Relaxed point defects in BiCuOS (P4/nmm)

Each is one defect in a periodic cell, named by the atoms that it adds and removes. Nearby atoms may have rearranged, and its site needn't be the most stable one. Unless it was free, the lattice is the bulk crystal's, which may come from another functional.

Bi in place of one Cu atom (Bi17Cu15O16S16, charge +2), relaxed in r2SCAN:
64
Lattice="-7.7169 -7.7169 0 7.7169 -7.7169 0 0 -7.7169 8.6238" pbc="T T T"
O -0.946 -14.467 0.004
O 0.975 -12.532 0.011
O -0.973 -10.601 0.001
O 2.898 -10.591 0.002
O -6.742 -8.687 0.011
O -2.903 -8.675 0.007
O -4.829 -6.751 0.02
O -0.986 -6.751 0.005
O -2.903 -4.827 0.009
O -0.973 -2.899 0.001
O 2.898 -2.91 0.002
Bi 0.902 -14.468 1.206
Bi -2.828 -6.752 1.211
Bi -2.866 -10.654 1.273
Bi 0.955 -10.559 1.268
Bi 4.85 -10.565 1.274
Bi 0.992 -6.752 1.264
Bi 4.793 -6.751 1.265
Bi 0.954 -2.944 1.268
S -0.971 -16.399 2.862
S -4.821 -12.576 2.858
S -0.969 -12.53 2.859
S 2.911 -12.202 2.88
S -4.808 -9.013 2.88
S -0.929 -8.682 2.861
S 2.897 -8.642 2.86
S -0.928 -4.815 2.862
Cu -1.106 -14.46 4.236
Cu 0.878 -16.562 4.281
Cu -2.885 -16.374 4.288
Bi 2.878 -14.466 4.266
Cu -6.725 -12.559 4.306
Cu -2.886 -12.554 4.284
Cu 0.869 -12.379 4.291
Cu 4.969 -12.426 4.312
Cu -0.991 -10.611 4.312
Cu 6.725 -10.596 4.312
Cu -2.759 -8.791 4.303
Cu 0.993 -8.66 4.307
Cu -0.873 -6.75 4.271
Cu 2.856 -6.749 4.316
Cu -4.848 -10.77 4.432
Cu 2.872 -10.447 4.433
S -2.948 -14.465 5.74
S 0.928 -18.358 5.771
S 0.682 -14.466 5.758
S 5.074 -14.468 5.765
S -2.89 -10.631 5.754
S 0.929 -10.577 5.77
S 4.827 -10.585 5.755
S 0.977 -6.751 5.761
Bi -1.006 -16.416 7.341
Bi -1.007 -12.52 7.342
Bi -0.921 -20.224 7.353
Bi 2.893 -16.454 7.406
Bi -4.824 -16.37 7.359
Bi -4.824 -12.565 7.358
Bi 2.893 -12.48 7.407
Bi -0.922 -8.71 7.353
O 0.96 -16.387 8.593
O 4.823 -16.383 8.596
O 2.893 -14.468 8.614
O 4.824 -12.551 8.597
O 0.96 -12.548 8.594

Bi in place of one Cu atom (Bi17Cu15O16S16, charge +1, atomic moments summing to 0.8 μB), relaxed in r2SCAN:
64
Lattice="-7.7169 -7.7169 0 7.7169 -7.7169 0 0 -7.7169 8.6238" pbc="T T T"
O 0.974 -12.531 0.027
O -6.744 -8.687 0.026
O -2.914 -8.687 0.021
O -2.914 -4.814 0.023
O -4.835 -6.75 0.056
Bi 0.884 -14.468 1.215
Bi -2.877 -10.654 1.25
Bi -2.808 -6.751 1.245
Bi 1.008 -6.751 1.238
Bi 0.967 -10.554 1.258
Bi 4.839 -10.564 1.252
Bi 4.782 -6.75 1.252
Bi 0.967 -2.948 1.258
S -4.836 -12.627 2.846
S 2.881 -8.588 2.848
S -0.966 -16.39 2.865
S -0.967 -12.542 2.862
S -0.953 -8.674 2.872
S -0.952 -4.826 2.872
S 2.846 -12.009 2.955
S -4.869 -9.205 2.951
Bi 3.038 -14.466 3.973
Cu -0.967 -18.281 4.308
Cu 0.893 -16.485 4.335
Cu -2.872 -16.339 4.269
Cu -1.056 -14.464 4.261
Cu -2.874 -12.591 4.269
Cu 0.889 -12.451 4.336
Cu 4.967 -12.369 4.316
Cu -0.968 -10.654 4.307
Cu -2.751 -8.851 4.314
Cu 0.959 -8.626 4.307
Cu -0.898 -6.749 4.313
Cu 2.849 -6.747 4.338
Cu 0.961 -4.874 4.306
Cu -4.845 -10.906 4.519
Cu 2.872 -10.307 4.523
S 0.904 -18.375 5.772
S -2.953 -14.466 5.752
S 0.718 -14.467 5.792
S 4.999 -14.468 5.76
S -2.884 -10.666 5.758
S 0.902 -10.559 5.772
S 4.834 -10.551 5.758
S 0.969 -6.75 5.787
Bi -0.979 -16.37 7.319
Bi -0.979 -12.565 7.321
Bi -0.916 -20.204 7.355
Bi -4.81 -16.364 7.383
Bi 2.885 -16.434 7.353
Bi -4.81 -12.57 7.383
Bi 2.885 -12.501 7.352
Bi -0.917 -8.731 7.355
O -0.944 -22.184 8.621
O -0.976 -18.321 8.621
O 2.892 -18.299 8.602
O 0.97 -16.385 8.575
O 4.807 -16.377 8.574
O -0.953 -14.468 8.595
O 2.892 -14.467 8.584
O 0.97 -12.551 8.574
O 4.807 -12.557 8.573
O -0.976 -10.613 8.622
O 2.891 -10.636 8.601

One Cu vacancy (Bi32Cu31O32S32, charge -1), relaxed in r2SCAN:
127
Lattice="7.7169 7.7169 -8.6238 7.7169 -7.7169 -8.6238 -7.7169 7.7169 -8.6238" pbc="T T T"
S 6.761 6.745 -22.983
Cu 6.765 4.834 -21.566
Cu 4.844 6.753 -21.548
S 4.819 8.682 -20.153
S 4.812 4.817 -20.141
S 8.673 4.837 -20.138
Bi 2.891 2.893 -18.51
Bi 6.74 2.894 -18.503
Bi 10.611 2.9 -18.52
Bi 2.89 6.758 -18.518
Bi 6.755 6.769 -18.536
Bi 2.89 10.61 -18.518
O 10.61 0.966 -17.253
O 2.891 4.831 -17.26
O 6.753 4.824 -17.257
O 2.893 8.683 -17.252
O 2.892 12.535 -17.26
O 2.892 0.966 -17.243
O 6.748 0.966 -17.241
O 0.969 2.893 -17.222
O 4.815 2.894 -17.226
O 8.683 2.893 -17.243
O 12.537 2.892 -17.236
O 0.971 6.759 -17.236
O 4.813 6.76 -17.242
O 6.745 8.683 -17.25
O 0.971 10.604 -17.237
O 4.813 10.603 -17.243
Bi 8.673 0.964 -15.975
Bi 12.544 0.964 -15.967
Bi 0.977 4.82 -15.958
Bi 4.803 4.821 -15.964
Bi 8.679 4.833 -15.996
Bi 0.965 8.682 -15.971
Bi 4.82 8.682 -15.976
Bi 0.977 12.543 -15.958
Bi 0.996 0.965 -15.919
Bi 4.786 0.965 -15.924
S 2.907 -0.996 -14.403
S 6.753 -0.969 -14.366
S 10.612 -0.967 -14.355
S -0.956 2.902 -14.359
S 2.907 2.927 -14.404
S 6.752 2.899 -14.366
S 10.611 2.898 -14.356
S -0.957 6.756 -14.351
S 6.771 6.759 -14.359
S -0.957 10.609 -14.351
S 2.911 6.743 -14.342
S 2.912 10.621 -14.343
Cu 6.713 -2.887 -12.959
Cu 10.592 -2.894 -12.95
Cu -0.922 0.965 -12.967
Cu 6.704 0.965 -12.968
Cu 10.577 0.965 -12.959
Cu 6.711 4.817 -12.96
Cu 10.591 4.824 -12.951
Cu 2.894 -2.846 -12.909
Cu 8.667 -0.967 -12.928
Cu 1.065 -0.895 -12.944
Cu 4.779 -0.89 -12.949
Cu 1.065 2.824 -12.944
Cu 4.778 2.819 -12.949
Cu -2.874 2.894 -12.926
Cu 8.667 2.896 -12.928
Cu -0.952 4.816 -12.944
Cu 2.896 4.776 -12.91
Cu 1.003 6.749 -12.909
Cu -2.874 6.753 -12.921
Cu 4.858 6.751 -12.909
Cu -0.969 8.682 -12.944
Cu 2.904 8.682 -12.94
Cu -2.873 10.611 -12.921
Cu 1.003 10.614 -12.909
S 4.827 -2.88 -11.511
S 8.672 -2.9 -11.516
S 0.93 0.965 -11.485
S 4.862 0.964 -11.474
S 8.67 0.965 -11.518
S -2.905 4.83 -11.518
S 0.956 4.809 -11.515
S 4.827 4.809 -11.51
S 8.672 4.83 -11.516
S -2.901 8.682 -11.503
S 0.964 8.682 -11.512
S 4.833 8.681 -11.508
Bi 6.76 -4.823 -9.873
Bi 2.894 -0.934 -9.949
Bi 6.743 -0.948 -9.907
Bi -0.961 2.879 -9.914
Bi 2.894 2.866 -9.949
Bi 6.742 2.878 -9.907
Bi 2.894 6.75 -9.896
Bi -4.826 6.758 -9.887
Bi -0.977 6.755 -9.88
Bi 6.761 6.754 -9.873
O 6.756 -6.751 -8.609
O 2.893 -2.886 -8.649
O 6.749 -2.895 -8.626
O 0.965 -0.958 -8.637
O 4.822 -0.959 -8.63
O 2.895 0.966 -8.645
O 6.76 0.966 -8.619
O 0.965 2.886 -8.636
O 4.822 2.887 -8.629
O -0.963 4.825 -8.635
O 2.893 4.818 -8.649
O 6.749 4.826 -8.626
O -6.748 6.753 -8.598
O -2.902 6.752 -8.603
O 0.966 6.753 -8.619
O 4.82 6.753 -8.613
Bi 4.819 -2.886 -7.365
Bi 0.969 0.965 -7.364
Bi 4.817 0.964 -7.357
Bi 0.962 4.813 -7.372
Bi 4.82 4.813 -7.365
Bi -2.914 4.826 -7.341
S 2.902 -0.956 -5.74
S -0.947 2.888 -5.735
S 2.903 2.887 -5.74
Cu 0.981 -0.964 -4.297
Cu -0.953 0.965 -4.317
Cu 2.889 0.965 -4.32
Cu -2.859 2.895 -4.286
Cu 0.981 2.893 -4.298
S 0.972 0.965 -2.875
